Relaxed structures from a DFT study of these cases:
- a Si dangling bond (backed by two Si and one O) with B in place of the Si near the interface of HfO2 on Si(001)
- a Si dangling bond (backed by two Si and one O) near the interface of HfO2 on Si(001)

They can include metastable forms and reference structures, such as a clean host or a free molecule. Learned potentials proposed many of the starting structures, and made any amorphous part.

A periodic cell (BH3Hf39O90Si103), relaxed in r2SCAN:
236
Lattice="10.8885 0 0 0 10.8885 0 -0.3885 -0.5417 31.6355" pbc="T T T"
O 1.198 4.174 0.276
Si 7.62 8.379 0.385
O 1.351 9.314 0.377
Si 5.304 10.679 0.413
Si 2.406 3.091 0.539
Si 0.157 10.475 0.451
Si 0.011 5.252 0.636
Si 7.448 3.178 0.726
Si 5.83 4.971 0.714
B 2.134 8.512 1.111
Si 1.236 1.334 1.682
Si 9.302 9.473 1.704
Si 6.507 1.326 1.82
Si 3.831 9.425 1.813
Si 3.975 4.118 1.925
Si 9.318 4.062 1.904
Si 1.23 6.85 1.888
Si 6.681 6.793 1.895
Si 7.991 -0.011 3.104
Si 10.717 2.625 3.136
Si 2.553 0.017 3.167
Si 2.584 5.482 3.238
Si 5.242 8.127 3.197
Si 10.633 8.142 3.188
Si 5.214 2.662 3.272
Si 8.045 5.475 3.288
Si 9.343 1.315 4.526
Si 1.189 4.045 4.502
Si 1.143 9.534 4.511
Si 6.636 9.517 4.502
Si 3.872 1.322 4.618
Si 6.623 4.066 4.565
Si 3.906 6.81 4.619
Si 9.379 6.806 4.644
Si 5.283 -0.037 5.912
Si 10.687 -0.025 5.912
Si 2.516 2.711 5.929
Si 7.998 2.694 5.899
Si 5.265 5.42 5.943
Si 10.754 5.406 5.92
Si 2.51 8.178 5.909
Si 7.973 8.177 5.921
Si 1.156 1.344 7.272
Si 6.635 1.334 7.28
Si 3.895 4.059 7.301
Si 9.365 4.056 7.259
Si 1.197 6.782 7.298
Si 6.63 6.801 7.277
Si 3.901 9.507 7.266
Si 9.338 9.511 7.299
Si 2.542 -0.012 8.607
Si 5.269 2.691 8.648
Si 10.707 2.708 8.639
Si 8.01 5.434 8.603
Si 5.249 8.14 8.633
Si 10.701 8.137 8.649
Si 7.983 -0.022 8.667
Si 2.552 5.425 8.676
Si 3.88 1.327 10
Si 9.358 1.355 10.006
Si 1.175 4.05 10.027
Si 6.654 4.088 9.965
Si 3.931 6.781 10.03
Si 9.349 6.761 10.015
Si 1.205 9.509 9.976
Si 6.595 9.495 10.013
Si -0.135 -0.003 11.332
Si 8.013 2.755 11.337
Si 5.221 -0.032 11.373
Si 2.538 2.682 11.388
Si 5.302 5.401 11.371
Si 10.717 5.415 11.398
Si 7.939 8.093 11.354
Si 2.557 8.157 11.356
Si 6.578 1.431 12.62
Si 9.35 9.498 12.581
Si 3.934 4.036 12.72
Si 1.238 6.775 12.719
Si 1.19 1.327 12.789
Si 9.361 4.063 12.788
Si 6.62 6.731 12.802
Si 3.877 9.489 12.783
Si 7.984 0.049 13.805
Si 10.685 8.151 13.953
Si 5.268 2.697 14.129
Si 2.644 5.418 14.091
Si 5.215 8.087 14.137
Si 2.539 -0.027 14.188
Si -0.129 2.73 14.165
Si 7.994 5.372 14.202
Si 6.681 9.594 15.148
Si 9.239 1.321 15.3
Si 9.469 6.766 15.409
Si 1.118 9.42 15.426
Si 1.312 4.093 15.514
Si 3.962 1.303 15.563
Si 6.595 4.023 15.604
Si 3.922 6.725 15.638
Si 8.113 8.343 16.429
Si 10.327 10.602 16.556
Si 5.554 -0.017 16.748
Si 0.339 5.866 16.718
Si 1.983 7.621 16.659
Si 7.681 2.292 16.787
Si 2.913 2.962 16.891
Si 5.145 5.203 17.104
O 9.178 9.486 17.197
O 6.636 1.106 17.328
O 6.978 7.65 17.324
O 4.033 4.017 17.571
O 10.59 0.424 18.02
H 8.379 2.838 17.977
O 5.005 9.888 17.961
H 2.164 8.055 18.062
O -0.012 5.413 18.228
O 2.355 2.321 18.289
O 5.738 5.754 18.532
Hf 5.979 7.995 19.033
Hf 9.23 10.226 19.306
O 7.722 8.975 19.403
Hf 0.998 1.392 19.46
O 1.676 10.289 19.539
O 3.913 7.884 19.576
Hf 3.681 9.994 19.702
O 10.578 2.834 19.785
O 8.58 6.143 19.843
O 8.086 0.893 19.881
O 4.331 1.057 19.931
O 5.978 3.008 20.028
Hf 10.118 4.853 19.97
Hf 3.943 3.164 20.199
O 10.12 8.738 20.301
Hf 6.834 4.951 20.441
O 2.485 4.553 20.482
O 5.495 9.723 20.619
O 8.508 3.77 20.656
O 6.522 7.123 20.746
O 10.489 0.372 20.783
Hf 6.249 0.895 20.771
O 4.82 5.055 21.049
O 2.089 1.963 21.069
Hf 3.344 6.612 21.135
Hf 8.389 7.845 21.17
Hf 9.214 2.004 21.382
O 0.354 5.272 21.544
Hf 0.864 9.575 21.476
O 1.528 7.641 21.576
O 2.956 10.064 21.633
O 7.637 9.889 21.883
O 7.314 1.936 22.184
O 4.052 2.875 22.235
Hf 1.67 3.804 22.283
O 4.426 7.665 22.328
O 9.148 6.344 22.413
O 6.908 4.936 22.491
O 5.251 0.463 22.645
O -0.218 2.82 22.561
Hf 3.206 0.862 22.742
Hf 5.71 9.108 22.749
O 10.195 8.732 22.849
O 3.043 5.431 22.931
Hf 0.171 6.762 22.998
Hf 5.024 4.523 23.218
O 7.427 7.957 23.245
O 1.083 -0.248 23.262
O 9.229 0.767 23.4
O 2.049 2.254 23.683
Hf 8.632 9.752 23.717
Hf 7.849 6.002 24.014
Hf 0.218 1.474 24.09
Hf 6.8 1.482 24.098
O 0.875 5.037 24.06
O 1.649 7.729 24.345
O 5.988 3.238 24.401
O 6.692 10.35 24.428
O 3.313 -0.254 24.497
O 5.742 5.987 24.511
O 9.949 6.652 24.838
O 4.983 8.589 24.753
Hf 2.629 5.99 24.948
O 3.677 4.238 25.087
O 8.56 4.414 25.215
Hf 1.677 9.574 25.269
O 0.269 2.854 25.544
O 5.148 1.327 25.599
O 8.888 9.614 25.708
O 0.731 0.389 25.799
O 8.012 1.508 25.77
Hf 10.533 4.799 25.768
O 7.668 7.04 25.838
Hf 4.796 10.268 25.901
Hf 5.691 7.251 26.092
Hf 4.402 2.992 26.399
O 1.428 5.656 26.549
O 3.678 6.83 26.482
Hf 9.422 7.765 26.57
O 0.376 8.688 26.745
O 3.069 9.482 26.793
Hf 7.82 3.282 26.854
O 5.959 4.178 26.896
O 6.248 9.193 27.051
Hf 8.033 -0.142 27.319
O 2.531 2.688 27.341
Hf 0.5 1.821 27.365
O 9.796 3.379 27.361
O 9.911 5.988 27.51
O 4.517 0.313 27.944
O 9.838 0.495 27.884
O 7.115 1.691 28.025
Hf 2.361 6.676 28.116
O 6.144 6.724 28.106
O 8.919 8.895 28.215
O 1.458 0.213 28.544
O 7.846 4.318 28.745
O 3.7 5.289 28.669
Hf -0.036 9.701 28.673
O 4.753 2.945 28.773
Hf 3.146 9.928 28.829
Hf 5.878 4.884 28.881
Hf 10.12 4.63 29.021
O 1.667 8.455 29.036
O 0.556 2.978 29.092
O 6.951 -0.455 29.201
Hf 2.533 3.622 29.152
O 1.232 5.375 29.19
O 4.383 8.408 29.229
Hf 6.367 8.469 29.175
Hf 5.655 1.159 29.282
O 7.485 7.359 30.495
O 10.311 10.139 30.534
O 4.4 -0.061 30.621
O 2.786 2.438 30.745
O 5.366 4.872 30.794
H 7.263 2.302 30.878
O 9.784 5.149 30.901
O 6.059 9.006 31.584

A periodic cell (BH3Hf39O90Si103), relaxed in HSE06:
236
Lattice="10.8885 0 0 0 10.8885 0 -0.3885 -0.5417 31.6355" pbc="T T T"
O 1.19 4.171 0.314
Si 7.616 8.394 0.407
O 1.353 9.32 0.408
Si 5.306 10.689 0.433
Si 0.162 10.479 0.464
Si 2.403 3.096 0.563
Si 5.832 4.974 0.735
Si 0.011 5.257 0.651
Si 7.446 3.186 0.767
B 2.133 8.52 1.139
Si 1.232 1.339 1.702
Si 9.302 9.484 1.719
Si 6.502 1.331 1.849
Si 3.828 9.438 1.835
Si 3.974 4.124 1.942
Si 9.317 4.074 1.926
Si 6.677 6.802 1.91
Si 1.224 6.856 1.906
Si 7.99 -0.005 3.12
Si 10.714 2.631 3.15
Si 2.55 0.025 3.184
Si 5.237 8.134 3.211
Si 10.626 8.147 3.201
Si 5.207 2.668 3.289
Si 2.58 5.488 3.251
Si 8.039 5.485 3.302
Si 9.339 1.323 4.538
Si 1.186 4.05 4.512
Si 1.138 9.539 4.519
Si 6.633 9.522 4.513
Si 3.866 1.329 4.634
Si 6.619 4.073 4.573
Si 3.901 6.816 4.63
Si 9.373 6.814 4.658
Si 5.278 -0.033 5.918
Si 10.682 -0.021 5.919
Si 2.51 2.718 5.939
Si 7.992 2.7 5.905
Si 5.259 5.425 5.949
Si 10.749 5.41 5.925
Si 2.503 8.183 5.915
Si 7.967 8.183 5.93
Si 1.151 1.348 7.276
Si 6.63 1.338 7.283
Si 3.89 4.064 7.306
Si 9.359 4.06 7.261
Si 1.192 6.786 7.301
Si 6.624 6.805 7.281
Si 3.896 9.51 7.268
Si 9.333 9.516 7.303
Si 2.537 -0.01 8.605
Si 5.263 2.693 8.648
Si 10.7 2.71 8.638
Si 8.004 5.437 8.601
Si 5.242 8.143 8.632
Si 10.695 8.139 8.648
Si 7.977 -0.017 8.667
Si 2.546 5.429 8.676
Si 3.874 1.328 9.995
Si 9.352 1.358 10.003
Si 1.168 4.052 10.021
Si 6.648 4.09 9.96
Si 3.925 6.784 10.026
Si 9.343 6.763 10.01
Si 1.199 9.511 9.971
Si 6.587 9.497 10.007
Si 10.746 -0.002 11.323
Si 8.006 2.757 11.329
Si 7.931 8.094 11.343
Si 2.549 8.159 11.348
Si 5.213 -0.031 11.365
Si 2.53 2.681 11.377
Si 5.295 5.402 11.361
Si 10.71 5.416 11.389
Si 6.571 1.432 12.607
Si 9.341 9.497 12.567
Si 3.926 4.034 12.703
Si 1.231 6.775 12.706
Si 1.183 1.327 12.776
Si 9.355 4.064 12.777
Si 6.614 6.733 12.788
Si 3.87 9.489 12.772
Si 7.976 0.046 13.788
Si 10.677 8.149 13.936
Si -0.136 2.729 14.149
Si 5.26 2.698 14.109
Si 2.636 5.414 14.071
Si 5.207 8.085 14.12
Si 2.531 -0.029 14.174
Si 7.986 5.375 14.185
Si 6.671 9.594 15.132
Si 9.234 1.317 15.279
Si 9.461 6.769 15.391
Si 1.107 9.416 15.405
Si 3.955 1.304 15.539
Si 1.305 4.093 15.493
Si 6.584 4.026 15.579
Si 3.914 6.718 15.611
Si 8.106 8.348 16.413
Si 10.318 10.597 16.543
Si 1.975 7.611 16.626
Si 5.543 -0.013 16.729
Si 0.328 5.862 16.695
Si 7.671 2.292 16.75
Si 2.906 2.962 16.866
Si 5.135 5.202 17.084
O 9.169 9.488 17.183
O 6.627 1.111 17.29
O 6.973 7.666 17.314
O 4.023 4.017 17.537
H 8.37 2.831 17.942
O 10.59 0.411 18.007
H 2.175 8.041 18.028
O 4.997 9.906 17.951
O -0.03 5.41 18.203
O 2.341 2.313 18.254
O 5.728 5.754 18.508
Hf 5.981 7.994 19.027
Hf 9.23 10.222 19.299
Hf 1.002 1.39 19.445
O 7.728 8.964 19.405
O 1.683 10.295 19.533
O 3.915 7.894 19.571
Hf 3.688 10.001 19.702
O 10.58 2.829 19.779
O 8.087 0.882 19.887
O 4.334 1.063 19.944
O 8.586 6.135 19.854
O 5.977 3.006 20.048
Hf 10.122 4.847 19.955
Hf 3.947 3.169 20.217
O 10.116 8.744 20.304
O 2.493 4.563 20.487
Hf 6.839 4.947 20.451
O 8.515 3.765 20.647
O 5.501 9.729 20.614
O 6.526 7.112 20.73
O 10.495 0.373 20.766
Hf 6.25 0.896 20.78
O 2.095 1.978 21.051
O 4.824 5.055 21.055
Hf 3.348 6.617 21.135
Hf 8.387 7.84 21.167
Hf 9.22 2.001 21.374
O 0.349 5.27 21.537
Hf 0.862 9.575 21.47
O 1.527 7.642 21.574
O 2.951 10.07 21.625
O 7.634 9.877 21.888
O 7.327 1.923 22.195
O 4.044 2.883 22.242
Hf 1.668 3.808 22.28
O 4.432 7.67 22.323
O 9.15 6.351 22.421
O 6.911 4.931 22.498
O 5.249 0.465 22.646
O -0.215 2.814 22.555
Hf 3.201 0.861 22.738
O 10.203 8.734 22.849
Hf 5.714 9.109 22.754
O 3.046 5.441 22.929
Hf 0.171 6.764 22.995
Hf 5.022 4.53 23.222
O 7.428 7.953 23.242
O 1.095 -0.244 23.256
O 9.246 0.754 23.398
O 2.046 2.254 23.67
Hf 8.632 9.747 23.715
Hf 7.855 6 24.02
Hf 0.222 1.474 24.086
Hf 6.789 1.48 24.106
O 0.88 5.042 24.058
O 1.646 7.73 24.346
O 5.959 3.228 24.407
O 6.695 10.349 24.42
O 3.322 -0.259 24.493
O 5.757 5.982 24.518
O 9.952 6.644 24.841
O 4.996 8.583 24.759
Hf 2.626 5.996 24.946
O 3.68 4.252 25.08
O 8.566 4.41 25.228
Hf 1.682 9.578 25.265
O 0.271 2.85 25.544
O 5.151 1.317 25.612
O 8.884 9.604 25.707
O 0.742 0.393 25.791
O 8.003 1.505 25.774
Hf 10.538 4.795 25.771
O 7.676 7.037 25.841
Hf 4.8 10.258 25.903
Hf 5.702 7.245 26.101
Hf 4.412 2.999 26.381
O 1.435 5.659 26.549
O 3.683 6.827 26.482
Hf 9.434 7.762 26.568
O 0.376 8.7 26.74
O 3.073 9.485 26.788
Hf 7.836 3.273 26.873
O 5.971 4.157 26.912
O 6.247 9.177 27.055
Hf 8.049 -0.151 27.325
O 2.551 2.684 27.341
Hf 0.517 1.817 27.362
O 9.814 3.382 27.365
O 9.925 5.985 27.513
O 9.855 0.489 27.881
O 4.535 0.291 27.953
O 7.141 1.678 28.042
Hf 2.376 6.66 28.117
O 6.148 6.711 28.117
O 8.939 8.896 28.211
O 1.47 0.204 28.543
O 7.855 4.308 28.75
O 3.714 5.271 28.67
Hf -0.025 9.699 28.676
O 4.766 2.927 28.791
Hf 3.154 9.92 28.822
Hf 5.884 4.865 28.896
Hf 10.141 4.626 29.025
O 1.677 8.444 29.021
O 0.575 2.974 29.085
O 6.963 -0.472 29.197
Hf 2.549 3.608 29.159
O 1.253 5.36 29.192
O 4.386 8.405 29.238
Hf 6.365 8.46 29.178
Hf 5.672 1.142 29.283
O 7.478 7.377 30.519
O 10.336 10.134 30.544
O 4.42 -0.056 30.635
O 2.775 2.447 30.77
O 5.38 4.853 30.811
H 7.263 2.306 30.922
O 9.803 5.141 30.905
O 6.059 9.018 31.618
